Relaxed structures from a DFT study of Al at the Σ11 (332)[1-10] symmetric tilt grain boundary in fcc Cu

They can include metastable forms and reference structures, such as a clean host or a free molecule. Learned potentials proposed many of the starting structures, and made any amorphous part.

A periodic cell (Cu248), relaxed in r2SCAN with the first 40 atoms held:
248
Lattice="10.1135 0 0 5.0567 11.8591 0 0 0 24.1077" pbc="T T T"
Cu 1.264 0.145 0.593
Cu 3.793 0.145 0.593
Cu 6.321 0.145 0.593
Cu 8.849 0.145 0.593
Cu 2.528 2.314 0.646
Cu 5.057 2.314 0.646
Cu 7.585 2.314 0.646
Cu 10.113 2.314 0.646
Cu 3.793 4.415 1.07
Cu 6.321 4.415 1.07
Cu 8.849 4.415 1.07
Cu 11.377 4.415 1.07
Cu 5.057 6.715 1.414
Cu 7.585 6.715 1.414
Cu 10.113 6.715 1.414
Cu 12.641 6.715 1.414
Cu 6.321 8.959 1.498
Cu 8.849 8.959 1.498
Cu 11.377 8.959 1.498
Cu 13.906 8.959 1.498
Cu 3.793 3.03 22.609
Cu 6.321 3.03 22.609
Cu 8.849 3.03 22.609
Cu 11.377 3.03 22.609
Cu 2.528 0.786 22.694
Cu 5.057 0.786 22.694
Cu 7.585 0.786 22.694
Cu 10.113 0.786 22.694
Cu 6.321 10.344 23.037
Cu 8.849 10.344 23.037
Cu 11.377 10.344 23.037
Cu 13.906 10.344 23.037
Cu 3.793 6.074 23.515
Cu 6.321 6.074 23.515
Cu 8.849 6.074 23.515
Cu 11.377 6.074 23.515
Cu 5.057 8.244 23.462
Cu 7.585 8.244 23.462
Cu 10.113 8.244 23.462
Cu 12.641 8.244 23.462
Cu 5.057 10.946 2.364
Cu 7.585 10.946 2.364
Cu 10.113 10.946 2.364
Cu 12.642 10.946 2.364
Cu 1.264 1.306 2.698
Cu 3.792 1.306 2.698
Cu 6.321 1.306 2.698
Cu 8.849 1.306 2.698
Cu 2.528 3.45 2.985
Cu 5.056 3.449 2.985
Cu 7.584 3.449 2.985
Cu 10.113 3.45 2.985
Cu 3.792 5.651 3.296
Cu 6.32 5.651 3.297
Cu 8.849 5.651 3.297
Cu 11.377 5.651 3.297
Cu 5.056 7.883 3.578
Cu 7.585 7.883 3.578
Cu 10.113 7.883 3.578
Cu 12.641 7.883 3.578
Cu 6.32 9.935 4.186
Cu 8.848 9.935 4.187
Cu 11.376 9.935 4.187
Cu 13.905 9.935 4.187
Cu 2.526 0.228 4.616
Cu 5.055 0.228 4.616
Cu 7.583 0.228 4.616
Cu 10.111 0.228 4.616
Cu 1.262 2.408 4.92
Cu 3.79 2.408 4.92
Cu 6.319 2.408 4.92
Cu 8.847 2.408 4.92
Cu 2.527 4.591 5.211
Cu 5.056 4.591 5.211
Cu 7.584 4.591 5.211
Cu 10.112 4.591 5.211
Cu 3.792 6.785 5.519
Cu 6.321 6.785 5.518
Cu 8.849 6.785 5.519
Cu 11.377 6.785 5.519
Cu 5.056 8.896 6.027
Cu 7.584 8.896 6.027
Cu 10.113 8.896 6.027
Cu 12.641 8.896 6.027
Cu 6.32 11.006 6.537
Cu 8.848 11.006 6.537
Cu 11.376 11.006 6.537
Cu 13.905 11.006 6.537
Cu 2.528 1.34 6.845
Cu 5.056 1.34 6.845
Cu 7.585 1.34 6.845
Cu 10.113 1.34 6.845
Cu 3.794 3.523 7.135
Cu 6.322 3.523 7.135
Cu 8.851 3.523 7.135
Cu 11.379 3.523 7.135
Cu 2.529 5.704 7.438
Cu 5.057 5.704 7.438
Cu 7.586 5.704 7.438
Cu 10.114 5.704 7.438
Cu 3.792 7.857 7.866
Cu 6.321 7.857 7.866
Cu 8.849 7.857 7.866
Cu 11.377 7.857 7.866
Cu 5.055 9.908 8.478
Cu 7.584 9.908 8.478
Cu 10.112 9.908 8.479
Cu 12.64 9.908 8.478
Cu 1.263 0.281 8.76
Cu 3.792 0.281 8.76
Cu 6.32 0.281 8.76
Cu 8.848 0.281 8.76
Cu 2.529 2.482 9.071
Cu 5.058 2.482 9.071
Cu 7.586 2.482 9.071
Cu 10.114 2.482 9.071
Cu 3.792 4.627 9.356
Cu 6.32 4.627 9.356
Cu 8.849 4.627 9.356
Cu 11.377 4.627 9.356
Cu 5.054 6.847 9.688
Cu 7.583 6.847 9.688
Cu 10.111 6.847 9.688
Cu 12.64 6.847 9.688
Cu 3.789 8.831 10.561
Cu 6.317 8.831 10.56
Cu 8.846 8.831 10.561
Cu 11.374 8.831 10.562
Cu 5.054 11.076 10.642
Cu 7.583 11.076 10.642
Cu 10.111 11.076 10.642
Cu 12.64 11.076 10.642
Cu 1.267 1.518 10.988
Cu 3.795 1.518 10.988
Cu 6.324 1.519 10.988
Cu 8.852 1.518 10.988
Cu 2.528 3.62 11.407
Cu 5.056 3.62 11.407
Cu 7.585 3.62 11.407
Cu 10.113 3.62 11.407
Cu 3.79 5.79 11.46
Cu 6.318 5.79 11.46
Cu 8.847 5.79 11.46
Cu 11.375 5.789 11.46
Cu 6.318 11.714 12.646
Cu 8.846 11.714 12.646
Cu 11.375 11.715 12.646
Cu 13.903 11.714 12.646
Cu 5.054 9.546 12.702
Cu 7.583 9.546 12.702
Cu 10.111 9.547 12.703
Cu 12.64 9.547 12.702
Cu 3.789 7.447 13.124
Cu 6.318 7.447 13.125
Cu 8.846 7.447 13.124
Cu 11.374 7.447 13.124
Cu 3.792 2.905 13.55
Cu 6.32 2.904 13.549
Cu 8.848 2.905 13.55
Cu 2.525 5.148 13.466
Cu 5.054 5.148 13.465
Cu 7.582 5.148 13.465
Cu 10.11 5.148 13.465
Cu 1.263 2.905 13.551
Cu 2.526 0.917 14.415
Cu 5.055 0.917 14.415
Cu 7.583 0.917 14.415
Cu 10.111 0.917 14.415
Cu 6.319 10.556 14.752
Cu 8.847 10.556 14.752
Cu 11.375 10.556 14.752
Cu 13.904 10.556 14.752
Cu 5.054 8.412 15.04
Cu 7.583 8.412 15.04
Cu 10.111 8.412 15.04
Cu 12.639 8.412 15.04
Cu 3.79 6.211 15.351
Cu 6.318 6.211 15.351
Cu 8.846 6.211 15.351
Cu 11.375 6.211 15.351
Cu 2.528 3.98 15.63
Cu 5.056 3.979 15.63
Cu 7.584 3.979 15.63
Cu 10.113 3.98 15.63
Cu 1.263 1.927 16.238
Cu 3.791 1.927 16.238
Cu 6.32 1.927 16.238
Cu 8.849 1.927 16.238
Cu 5.056 11.635 16.667
Cu 7.585 11.635 16.667
Cu 10.113 11.635 16.667
Cu 12.641 11.635 16.667
Cu 6.321 9.454 16.973
Cu 8.849 9.454 16.973
Cu 11.378 9.453 16.973
Cu 13.906 9.453 16.973
Cu 5.055 7.27 17.265
Cu 7.584 7.27 17.265
Cu 10.112 7.27 17.265
Cu 12.64 7.27 17.265
Cu 3.792 5.077 17.573
Cu 6.321 5.077 17.573
Cu 8.849 5.077 17.573
Cu 11.378 5.077 17.573
Cu 2.527 2.966 18.08
Cu 5.056 2.966 18.08
Cu 7.584 2.966 18.08
Cu 10.112 2.966 18.08
Cu 1.262 0.856 18.588
Cu 3.79 0.856 18.588
Cu 6.319 0.856 18.588
Cu 8.847 0.856 18.588
Cu 5.056 10.522 18.896
Cu 7.584 10.522 18.896
Cu 10.113 10.522 18.896
Cu 12.641 10.522 18.896
Cu 3.79 8.339 19.188
Cu 6.318 8.339 19.188
Cu 8.847 8.339 19.188
Cu 11.375 8.339 19.188
Cu 5.055 6.158 19.493
Cu 7.583 6.158 19.493
Cu 10.112 6.158 19.493
Cu 12.64 6.158 19.494
Cu 3.791 4.006 19.921
Cu 6.32 4.006 19.921
Cu 8.848 4.006 19.921
Cu 11.376 4.006 19.921
Cu 2.527 1.953 20.53
Cu 5.056 1.953 20.53
Cu 7.584 1.953 20.53
Cu 10.112 1.953 20.53
Cu 6.321 11.581 20.81
Cu 8.85 11.581 20.81
Cu 11.378 11.581 20.81
Cu 13.906 11.581 20.81
Cu 5.056 9.38 21.122
Cu 7.585 9.38 21.122
Cu 10.113 9.38 21.122
Cu 12.641 9.38 21.122
Cu 3.793 7.236 21.411
Cu 6.321 7.236 21.411
Cu 8.849 7.236 21.411
Cu 11.378 7.236 21.411
Cu 2.528 5.016 21.744
Cu 5.057 5.016 21.744
Cu 7.585 5.016 21.744
Cu 10.113 5.016 21.744

A slab (AlCu247), relaxed in r2SCAN with the first 40 atoms held:
248
Lattice="10.1135 0 0 5.0567 11.8591 0 0 0 36.2" pbc="T T F"
Cu 3.795 3.041 16.538
Cu 6.323 3.041 16.538
Cu 8.852 3.041 16.538
Cu 11.379 3.041 16.538
Cu 2.531 0.816 16.65
Cu 5.059 0.816 16.65
Cu 7.587 0.816 16.65
Cu 10.115 0.816 16.65
Cu 6.323 10.397 17.02
Cu 8.852 10.397 17.02
Cu 11.379 10.397 17.02
Cu 13.908 10.397 17.02
Cu 3.795 6.149 17.54
Cu 6.323 6.149 17.54
Cu 8.852 6.149 17.54
Cu 11.379 6.149 17.54
Cu 5.059 8.313 17.496
Cu 7.587 8.313 17.496
Cu 10.115 8.313 17.496
Cu 12.644 8.313 17.496
Cu 1.266 0.22 18.663
Cu 3.795 0.22 18.663
Cu 6.323 0.22 18.663
Cu 8.852 0.22 18.663
Cu 2.531 2.384 18.707
Cu 5.059 2.384 18.707
Cu 7.587 2.384 18.707
Cu 10.115 2.384 18.707
Cu 3.795 4.467 19.183
Cu 6.323 4.467 19.183
Cu 8.852 4.467 19.183
Cu 11.379 4.467 19.183
Cu 5.059 6.745 19.553
Cu 7.587 6.745 19.553
Cu 10.115 6.745 19.553
Cu 12.644 6.745 19.553
Cu 6.323 8.971 19.665
Cu 8.852 8.971 19.665
Cu 11.379 8.971 19.665
Cu 13.908 8.971 19.665
Cu 6.32 11.564 6.495
Cu 8.848 11.563 6.495
Cu 11.377 11.563 6.495
Cu 13.905 11.564 6.495
Cu 5.056 9.448 6.797
Cu 7.584 9.448 6.797
Cu 10.113 9.448 6.797
Cu 12.641 9.448 6.797
Cu 3.792 7.311 7.147
Cu 6.32 7.311 7.147
Cu 8.849 7.311 7.147
Cu 11.377 7.311 7.147
Cu 2.528 5.165 7.499
Cu 5.056 5.165 7.499
Cu 7.584 5.165 7.5
Cu 10.113 5.165 7.499
Cu 3.793 3.021 7.85
Cu 6.321 3.021 7.85
Cu 8.849 3.021 7.851
Cu 11.378 3.021 7.851
Cu 2.528 0.906 8.238
Cu 5.056 0.906 8.238
Cu 7.585 0.906 8.239
Cu 10.113 0.906 8.239
Cu 6.322 10.575 8.701
Cu 8.85 10.575 8.701
Cu 11.378 10.575 8.701
Cu 13.906 10.575 8.701
Cu 5.058 8.391 9.039
Cu 7.586 8.391 9.038
Cu 10.115 8.391 9.038
Cu 12.643 8.391 9.038
Cu 3.793 6.219 9.393
Cu 6.321 6.219 9.393
Cu 8.85 6.219 9.393
Cu 11.378 6.219 9.393
Cu 2.53 4.052 9.755
Cu 5.058 4.052 9.755
Cu 7.587 4.052 9.755
Cu 10.115 4.052 9.755
Cu 1.266 1.911 10.168
Cu 3.795 1.911 10.167
Cu 6.323 1.911 10.167
Cu 8.852 1.911 10.168
Cu 5.06 11.65 10.591
Cu 7.589 11.65 10.591
Cu 10.117 11.65 10.591
Cu 12.645 11.65 10.591
Cu 6.325 9.474 10.936
Cu 8.853 9.474 10.936
Cu 11.381 9.474 10.936
Cu 13.91 9.474 10.936
Cu 5.061 7.298 11.287
Cu 7.589 7.298 11.287
Cu 10.117 7.298 11.287
Cu 12.645 7.298 11.287
Cu 3.796 5.126 11.655
Cu 6.325 5.126 11.655
Cu 8.853 5.126 11.655
Cu 11.381 5.126 11.655
Cu 2.53 2.976 12.063
Cu 5.059 2.976 12.063
Cu 7.587 2.976 12.063
Cu 10.115 2.976 12.063
Cu 1.265 0.862 12.524
Cu 3.793 0.862 12.523
Cu 6.322 0.862 12.523
Cu 8.85 0.862 12.524
Cu 5.057 10.547 12.851
Cu 7.585 10.546 12.851
Cu 10.113 10.546 12.851
Cu 12.642 10.546 12.851
Cu 3.791 8.378 13.188
Cu 6.32 8.378 13.188
Cu 8.848 8.379 13.188
Cu 11.377 8.379 13.188
Cu 5.056 6.207 13.546
Cu 7.585 6.207 13.546
Cu 10.113 6.207 13.546
Cu 12.641 6.207 13.546
Cu 3.793 4.03 13.945
Cu 6.322 4.03 13.945
Cu 8.85 4.03 13.946
Cu 11.379 4.03 13.946
Cu 2.53 1.956 14.468
Cu 5.058 1.956 14.468
Cu 7.586 1.956 14.468
Cu 10.115 1.956 14.468
Cu 6.323 11.606 14.767
Cu 8.851 11.606 14.766
Cu 11.379 11.606 14.766
Cu 13.908 11.605 14.767
Cu 5.059 9.428 15.109
Cu 7.587 9.427 15.109
Cu 10.115 9.428 15.109
Cu 12.643 9.428 15.109
Cu 3.795 7.3 15.439
Cu 6.324 7.3 15.439
Cu 8.852 7.301 15.439
Cu 11.38 7.301 15.439
Cu 2.531 5.069 15.776
Cu 5.059 5.069 15.775
Cu 7.587 5.069 15.776
Cu 10.116 5.069 15.776
Cu 5.06 10.998 20.426
Cu 7.587 10.998 20.426
Cu 10.116 10.999 20.426
Cu 12.645 10.999 20.426
Cu 1.268 1.371 20.762
Cu 3.796 1.371 20.763
Cu 6.325 1.372 20.763
Cu 8.853 1.371 20.763
Cu 2.531 3.498 21.094
Cu 5.059 3.499 21.094
Cu 7.588 3.498 21.093
Cu 10.116 3.498 21.094
Cu 3.795 5.676 21.438
Cu 6.324 5.676 21.438
Cu 8.852 5.676 21.438
Cu 11.38 5.675 21.437
Cu 5.058 7.884 21.737
Cu 7.587 7.884 21.737
Cu 10.115 7.884 21.735
Cu 12.643 7.884 21.735
Cu 6.322 9.959 22.257
Cu 8.85 9.959 22.256
Cu 11.378 9.959 22.255
Cu 13.907 9.958 22.256
Cu 2.527 0.278 22.654
Cu 5.056 0.278 22.655
Cu 7.584 0.277 22.655
Cu 10.113 0.277 22.655
Cu 1.262 2.447 23.015
Cu 3.791 2.449 23.014
Cu 6.319 2.449 23.015
Cu 8.847 2.448 23.015
Cu 2.528 4.615 23.354
Cu 5.056 4.616 23.354
Cu 7.584 4.616 23.354
Cu 10.112 4.615 23.354
Cu 3.791 6.789 23.682
Cu 6.32 6.79 23.684
Cu 8.849 6.789 23.682
Cu 11.376 6.787 23.68
Cu 5.057 8.905 24.14
Cu 7.586 8.905 24.14
Cu 10.113 8.903 24.134
Cu 12.642 8.902 24.134
Cu 6.322 11.054 24.547
Cu 8.849 11.055 24.545
Cu 11.38 11.055 24.543
Cu 13.909 11.054 24.544
Cu 2.531 1.366 24.914
Cu 5.058 1.366 24.914
Cu 7.587 1.367 24.914
Cu 10.114 1.367 24.914
Cu 3.795 3.541 25.268
Cu 6.323 3.54 25.269
Cu 8.851 3.542 25.268
Cu 11.38 3.54 25.265
Cu 2.53 5.717 25.615
Cu 5.059 5.717 25.615
Cu 7.586 5.717 25.614
Cu 10.116 5.717 25.615
Cu 3.795 7.84 26.035
Cu 6.322 7.842 26.038
Cu 8.848 7.84 26.035
Cu 11.378 7.842 26.035
Cu 5.056 9.983 26.448
Cu 7.586 9.984 26.448
Cu 10.115 9.98 26.441
Cu 12.64 9.98 26.441
Cu 1.263 0.291 26.807
Cu 3.792 0.285 26.811
Cu 6.32 0.288 26.806
Cu 8.848 0.286 26.81
Cu 2.529 2.458 27.164
Cu 5.056 2.454 27.167
Cu 7.586 2.455 27.166
Cu 10.114 2.459 27.164
Cu 3.794 4.638 27.504
Cu 6.321 4.635 27.505
Cu 8.847 4.639 27.504
Cu 11.378 4.638 27.501
Cu 5.061 6.828 27.964
Cu 7.579 6.829 27.965
Cu 10.105 6.826 27.973
Cu 12.648 6.826 27.973
Cu 6.32 8.949 28.351
Cu 8.841 8.949 28.363
Cu 13.912 8.948 28.364
Al 11.377 8.922 28.495
Cu 5.059 11.096 28.702
Cu 7.58 11.097 28.703
Cu 10.11 11.096 28.716
Cu 12.643 11.095 28.716
Cu 1.263 1.383 29.056
Cu 3.79 1.383 29.056
Cu 6.32 1.382 29.058
Cu 8.85 1.382 29.056
Cu 2.526 3.52 29.406
Cu 5.055 3.515 29.41
Cu 7.584 3.516 29.409
Cu 10.113 3.52 29.407
Cu 3.797 5.628 29.713
Cu 6.319 5.629 29.712
Cu 8.842 5.629 29.714
Cu 11.376 5.635 29.71

A slab (AlCu247), relaxed in r2SCAN with the first 40 atoms held:
248
Lattice="10.1135 0 0 5.0567 11.8591 0 0 0 36.2" pbc="T T F"
Cu 3.795 3.041 16.538
Cu 6.323 3.041 16.538
Cu 8.852 3.041 16.538
Cu 11.379 3.041 16.538
Cu 2.531 0.816 16.65
Cu 5.059 0.816 16.65
Cu 7.587 0.816 16.65
Cu 10.115 0.816 16.65
Cu 6.323 10.397 17.02
Cu 8.852 10.397 17.02
Cu 11.379 10.397 17.02
Cu 13.908 10.397 17.02
Cu 3.795 6.149 17.54
Cu 6.323 6.149 17.54
Cu 8.852 6.149 17.54
Cu 11.379 6.149 17.54
Cu 5.059 8.313 17.496
Cu 7.587 8.313 17.496
Cu 10.115 8.313 17.496
Cu 12.644 8.313 17.496
Cu 1.266 0.22 18.663
Cu 3.795 0.22 18.663
Cu 6.323 0.22 18.663
Cu 8.852 0.22 18.663
Cu 2.531 2.384 18.707
Cu 5.059 2.384 18.707
Cu 7.587 2.384 18.707
Cu 10.115 2.384 18.707
Cu 3.795 4.467 19.183
Cu 6.323 4.467 19.183
Cu 8.852 4.467 19.183
Cu 11.379 4.467 19.183
Cu 5.059 6.745 19.553
Cu 7.587 6.745 19.553
Cu 10.115 6.745 19.553
Cu 12.644 6.745 19.553
Cu 6.323 8.971 19.665
Cu 8.852 8.971 19.665
Cu 11.379 8.971 19.665
Cu 13.908 8.971 19.665
Cu 6.32 11.563 6.495
Cu 8.849 11.563 6.495
Cu 11.377 11.563 6.495
Cu 13.906 11.562 6.495
Cu 5.056 9.447 6.797
Cu 7.585 9.448 6.797
Cu 10.113 9.447 6.797
Cu 12.641 9.447 6.797
Cu 3.792 7.31 7.146
Cu 6.321 7.31 7.147
Cu 8.849 7.31 7.147
Cu 11.377 7.31 7.147
Cu 2.528 5.165 7.499
Cu 5.056 5.165 7.499
Cu 7.585 5.164 7.499
Cu 10.113 5.164 7.499
Cu 11.378 3.02 7.85
Cu 3.793 3.02 7.85
Cu 6.322 3.02 7.85
Cu 8.85 3.02 7.85
Cu 2.529 0.906 8.238
Cu 5.057 0.906 8.238
Cu 7.585 0.905 8.239
Cu 10.114 0.906 8.238
Cu 6.322 10.574 8.701
Cu 8.85 10.574 8.701
Cu 11.379 10.574 8.701
Cu 13.907 10.574 8.701
Cu 5.058 8.39 9.039
Cu 7.587 8.39 9.039
Cu 10.115 8.39 9.039
Cu 12.643 8.39 9.038
Cu 3.793 6.218 9.393
Cu 6.322 6.218 9.393
Cu 8.85 6.218 9.393
Cu 11.379 6.218 9.393
Cu 2.53 4.052 9.755
Cu 5.059 4.052 9.755
Cu 7.587 4.051 9.755
Cu 10.116 4.052 9.755
Cu 1.267 1.911 10.167
Cu 3.795 1.911 10.167
Cu 6.324 1.91 10.168
Cu 8.852 1.911 10.167
Cu 5.061 11.649 10.591
Cu 7.589 11.649 10.591
Cu 10.117 11.649 10.591
Cu 12.646 11.649 10.591
Cu 6.325 9.473 10.936
Cu 8.853 9.474 10.936
Cu 11.382 9.473 10.937
Cu 13.91 9.473 10.936
Cu 5.061 7.298 11.287
Cu 7.589 7.297 11.287
Cu 10.117 7.297 11.287
Cu 12.646 7.298 11.287
Cu 3.797 5.125 11.655
Cu 6.325 5.125 11.655
Cu 8.853 5.125 11.655
Cu 11.382 5.125 11.655
Cu 2.531 2.975 12.063
Cu 5.059 2.975 12.063
Cu 7.588 2.975 12.063
Cu 10.116 2.975 12.063
Cu 1.265 0.861 12.523
Cu 3.793 0.861 12.524
Cu 6.322 0.861 12.524
Cu 8.85 0.861 12.523
Cu 5.057 10.546 12.851
Cu 7.585 10.546 12.851
Cu 10.114 10.546 12.851
Cu 12.642 10.546 12.851
Cu 3.792 8.378 13.188
Cu 6.32 8.378 13.188
Cu 8.849 8.378 13.188
Cu 11.377 8.378 13.188
Cu 5.056 6.207 13.546
Cu 7.585 6.207 13.546
Cu 10.113 6.207 13.546
Cu 12.641 6.207 13.546
Cu 3.793 4.029 13.945
Cu 6.322 4.029 13.945
Cu 8.85 4.029 13.946
Cu 11.379 4.029 13.946
Cu 2.53 1.956 14.468
Cu 5.058 1.956 14.467
Cu 7.586 1.956 14.467
Cu 10.115 1.956 14.468
Cu 6.323 11.605 14.767
Cu 8.851 11.606 14.767
Cu 11.38 11.605 14.767
Cu 13.908 11.605 14.767
Cu 5.059 9.427 15.109
Cu 7.587 9.428 15.109
Cu 10.115 9.427 15.109
Cu 12.644 9.427 15.109
Cu 3.795 7.3 15.44
Cu 6.324 7.3 15.44
Cu 8.852 7.301 15.44
Cu 11.381 7.3 15.44
Cu 2.531 5.068 15.776
Cu 5.059 5.068 15.776
Cu 7.588 5.069 15.776
Cu 10.116 5.068 15.775
Cu 5.059 10.997 20.426
Cu 7.588 10.997 20.426
Cu 10.116 10.998 20.429
Cu 12.644 10.998 20.428
Cu 1.267 1.371 20.762
Cu 3.797 1.37 20.764
Cu 6.324 1.37 20.764
Cu 8.852 1.37 20.763
Cu 2.531 3.497 21.093
Cu 5.06 3.497 21.093
Cu 7.587 3.497 21.093
Cu 10.115 3.497 21.093
Cu 3.796 5.676 21.435
Cu 6.323 5.675 21.435
Cu 8.851 5.675 21.435
Cu 11.38 5.676 21.435
Cu 5.058 7.884 21.736
Cu 7.587 7.885 21.737
Cu 10.115 7.886 21.736
Cu 12.643 7.886 21.735
Cu 6.322 9.958 22.256
Cu 8.85 9.959 22.259
Cu 11.379 9.96 22.261
Cu 13.907 9.959 22.259
Cu 2.527 0.276 22.655
Cu 5.056 0.277 22.66
Cu 7.584 0.277 22.66
Cu 10.113 0.277 22.655
Cu 1.263 2.448 23.013
Cu 3.792 2.448 23.014
Cu 6.319 2.448 23.017
Cu 8.847 2.448 23.015
Cu 2.528 4.617 23.35
Cu 10.112 4.617 23.349
Cu 5.057 4.615 23.351
Cu 7.583 4.616 23.351
Cu 3.791 6.789 23.678
Cu 6.32 6.788 23.679
Cu 8.849 6.789 23.678
Cu 11.377 6.79 23.68
Cu 5.057 8.904 24.141
Cu 7.586 8.904 24.141
Cu 10.114 8.905 24.142
Cu 12.643 8.905 24.142
Cu 6.323 11.051 24.546
Cu 8.85 11.054 24.55
Cu 13.91 11.054 24.549
Cu 11.38 11.055 24.554
Cu 2.532 1.366 24.91
Cu 5.059 1.368 24.919
Cu 7.587 1.368 24.919
Cu 10.114 1.367 24.91
Cu 3.796 3.543 25.265
Cu 6.323 3.542 25.268
Cu 8.85 3.543 25.265
Cu 11.38 3.545 25.26
Cu 2.531 5.716 25.612
Cu 5.058 5.717 25.61
Cu 7.588 5.717 25.61
Cu 10.115 5.716 25.612
Cu 3.793 7.838 26.034
Cu 6.322 7.837 26.033
Cu 8.851 7.838 26.035
Cu 11.379 7.837 26.037
Cu 5.058 9.981 26.451
Cu 7.584 9.98 26.451
Cu 10.113 9.98 26.451
Cu 12.643 9.981 26.451
Cu 1.263 0.293 26.806
Cu 3.792 0.288 26.811
Cu 6.32 0.29 26.816
Cu 8.848 0.288 26.811
Cu 2.525 2.459 27.16
Cu 5.054 2.461 27.169
Cu 7.587 2.461 27.169
Cu 10.118 2.459 27.161
Cu 3.793 4.64 27.504
Cu 6.321 4.646 27.5
Cu 8.848 4.64 27.505
Cu 11.377 4.643 27.502
Cu 5.055 6.831 27.96
Cu 7.584 6.832 27.96
Cu 10.112 6.827 27.962
Cu 12.641 6.827 27.962
Cu 6.32 8.941 28.351
Cu 8.851 8.943 28.352
Cu 11.377 8.941 28.353
Cu 13.903 8.943 28.353
Cu 5.053 11.084 28.718
Cu 7.586 11.083 28.718
Cu 10.114 11.087 28.706
Cu 12.638 11.088 28.706
Cu 3.797 1.377 29.072
Cu 6.32 1.378 29.058
Cu 8.843 1.378 29.071
Al 1.264 1.356 29.205
Cu 2.533 3.522 29.419
Cu 5.059 3.522 29.407
Cu 7.581 3.522 29.407
Cu 10.107 3.523 29.42
Cu 3.792 5.639 29.711
Cu 6.319 5.638 29.707
Cu 8.847 5.639 29.71
Cu 11.376 5.639 29.712
